Relaxed structures: P-3m1 Ge2As2Te5(0001) on C2/m As2Te3(001)

4 cells of Ge2As2Te5(0001) on 2 of As2Te3(001), with [11-20] along [010]; the film is strained by +2.9% and −2.2% in the plane and +0.2% along its normal. The learned potential PET-MAD placed the film on the substrate, for up to three pairs of terminations. DFT then relaxed up to 6 Å on each side of the interface, with the rest of the substrate held and the rest of the film rigid, and the same atoms of each slab alone.

The interface (40 As, 16 Ge and 76 Te atoms), relaxed in r2SCAN+rVV10:
132
Lattice="4.0217 0 0 0 14.6534 0 0 0 76.8" pbc="T T F"
As 2.025 6.978 7.476
As 0.015 14.304 7.476
Te 0.003 2.103 8.323
Te 2.014 9.429 8.323
Te 0.014 5.908 8.914
Te 2.025 13.234 8.914
As 2.007 1.299 10.293
As 4.018 8.626 10.293
Te 2.012 3.805 11.389
Te 0.001 11.132 11.389
Te 4.02 0.297 12.045
Te 2.009 7.623 12.045
As 0 2.824 13.142
As 2.011 10.151 13.142
Te 0 5.442 14.601
Te 2.011 12.769 14.601
Te 2.011 1.92 15.073
Te 0 9.246 15.073
As 2.011 4.353 16.099
As 0 11.679 16.099
As 0 0.545 17.353
As 2.011 7.871 17.353
Te 0 2.978 18.379
Te 2.011 10.305 18.379
Te 0 6.782 18.851
Te 2.011 14.108 18.851
As 2.011 2.074 20.311
As 0 9.4 20.311
Te 2.011 4.606 21.396
Te 0 11.932 21.396
Te 0 1.101 22.046
Te 2.011 8.428 22.046
As 0 3.634 23.131
As 2.011 10.96 23.131
Te 0 6.252 24.591
Te 2.011 13.579 24.591
Te 2.011 2.729 25.062
Te 0 10.056 25.062
As 2.011 5.162 26.089
As 0 12.489 26.089
As 0 1.354 27.343
As 2.011 8.681 27.343
Te 0 3.788 28.369
Te 2.011 11.114 28.369
Te 2.011 0.265 28.841
Te 0 7.591 28.841
As 2.011 2.883 30.3
As 0 10.21 30.3
Te 1.981 5.398 31.374
Te 0.024 12.702 31.477
Te 4.021 1.889 32.03
Te 2.011 9.218 32.02
As 4.005 4.392 33.103
As 2.032 11.677 33.206
Te 3.987 7.129 34.279
Te 2.064 14.364 34.609
Te 1.97 3.628 35.061
Te 0.036 10.796 35.15
As 1.971 6.133 35.802
As 0.051 13.247 36.055
Te 0.215 0.995 38.59
Te 0.246 8.265 38.607
Te 2.202 11.946 38.582
Te 2.303 4.601 38.698
As 0.232 10.477 40.142
As 2.201 14.168 40.118
As 0.2 3.139 40.219
As 2.28 6.845 40.185
Te 0.246 5.8 42.042
Te 2.231 9.463 42.017
Te 0.225 13.125 42.008
Te 2.267 2.108 42.056
Ge 0.229 0.672 43.745
Ge 2.24 4.335 43.745
Ge 0.229 7.999 43.745
Ge 2.24 11.662 43.745
Te 0.242 3.304 45.52
Te 2.253 6.967 45.52
Te 0.242 10.63 45.52
Te 2.253 14.294 45.52
Ge 2.242 1.884 47.309
Ge 0.232 5.548 47.309
Ge 2.242 9.211 47.309
Ge 0.232 12.874 47.309
Te 0.24 0.802 48.987
Te 2.251 4.466 48.987
Te 0.24 8.129 48.987
Te 2.251 11.792 48.987
As 0.237 3.016 50.893
As 2.248 6.68 50.893
As 0.237 10.343 50.893
As 2.248 14.007 50.893
Te 2.253 1.97 52.421
Te 0.242 5.634 52.421
Te 2.253 9.297 52.421
Te 0.242 12.96 52.421
Te 0.241 0.851 55.556
Te 2.252 4.514 55.556
Te 0.241 8.178 55.556
Te 2.252 11.841 55.556
As 0.215 3.124 57.089
As 2.226 6.787 57.089
As 0.215 10.451 57.089
As 2.226 14.114 57.089
Te 2.252 2.07 58.957
Te 0.241 5.733 58.957
Te 2.252 9.397 58.957
Te 0.241 13.06 58.957
Ge 0.229 0.672 60.662
Ge 2.24 4.335 60.662
Ge 0.229 7.999 60.662
Ge 2.24 11.662 60.662
Te 0.242 3.304 62.437
Te 2.253 6.967 62.437
Te 0.242 10.63 62.437
Te 2.253 14.294 62.437
Ge 2.242 1.884 64.227
Ge 0.232 5.548 64.227
Ge 2.242 9.211 64.227
Ge 0.232 12.874 64.227
Te 0.241 0.77 65.904
Te 2.252 4.434 65.904
Te 0.241 8.097 65.904
Te 2.252 11.76 65.904
As 0.239 2.928 67.77
As 2.249 6.591 67.77
As 0.239 10.255 67.77
As 2.249 13.918 67.77
Te 2.25 1.908 69.335
Te 0.239 5.571 69.335
Te 2.25 9.234 69.335
Te 0.239 12.898 69.335

The strained slab of P-3m1 Ge2As2Te5(0001) alone (16 As, 16 Ge and 40 Te atoms), relaxed in r2SCAN+rVV10:
72
Lattice="4.0217 0 0 0 14.6534 0 0 0 44.8" pbc="T T F"
Te 0.233 0.977 7.046
Te 2.242 4.641 7.046
Te 0.232 8.304 7.045
Te 2.245 11.968 7.045
As 0.222 3.184 8.578
As 2.232 6.848 8.578
As 0.222 10.51 8.577
As 2.237 14.174 8.577
Te 2.243 2.131 10.438
Te 0.232 5.795 10.439
Te 2.243 9.458 10.438
Te 0.233 13.122 10.438
Ge 0.223 0.671 12.152
Ge 2.233 4.334 12.152
Ge 0.223 7.997 12.152
Ge 2.233 11.661 12.152
Te 0.236 3.302 13.927
Te 2.247 6.966 13.927
Te 0.236 10.629 13.927
Te 2.247 14.292 13.927
Ge 2.236 1.883 15.716
Ge 0.225 5.546 15.716
Ge 2.236 9.209 15.716
Ge 0.225 12.873 15.716
Te 0.234 0.801 17.393
Te 2.245 4.464 17.393
Te 0.234 8.128 17.393
Te 2.245 11.791 17.393
As 0.231 3.015 19.299
As 2.242 6.678 19.299
As 0.231 10.342 19.299
As 2.242 14.005 19.299
Te 2.247 1.969 20.828
Te 0.236 5.632 20.828
Te 2.247 9.296 20.828
Te 0.236 12.959 20.828
Te 0.234 0.85 23.962
Te 2.245 4.513 23.962
Te 0.234 8.176 23.962
Te 2.245 11.84 23.962
As 0.209 3.123 25.495
As 2.22 6.786 25.495
As 0.209 10.449 25.495
As 2.22 14.113 25.495
Te 2.246 2.069 27.363
Te 0.235 5.732 27.363
Te 2.246 9.395 27.363
Te 0.235 13.059 27.363
Ge 0.223 0.671 29.069
Ge 2.233 4.334 29.069
Ge 0.223 7.997 29.069
Ge 2.233 11.661 29.069
Te 0.236 3.302 30.844
Te 2.247 6.966 30.844
Te 0.236 10.629 30.844
Te 2.247 14.292 30.844
Ge 2.236 1.883 32.633
Ge 0.225 5.546 32.633
Ge 2.236 9.209 32.633
Ge 0.225 12.873 32.633
Te 0.235 0.769 34.311
Te 2.246 4.432 34.311
Te 0.235 8.096 34.311
Te 2.246 11.759 34.311
As 0.232 2.927 36.177
As 2.243 6.59 36.177
As 0.232 10.253 36.177
As 2.243 13.917 36.177
Te 2.244 1.906 37.741
Te 0.233 5.569 37.741
Te 2.244 9.233 37.741
Te 0.233 12.896 37.741
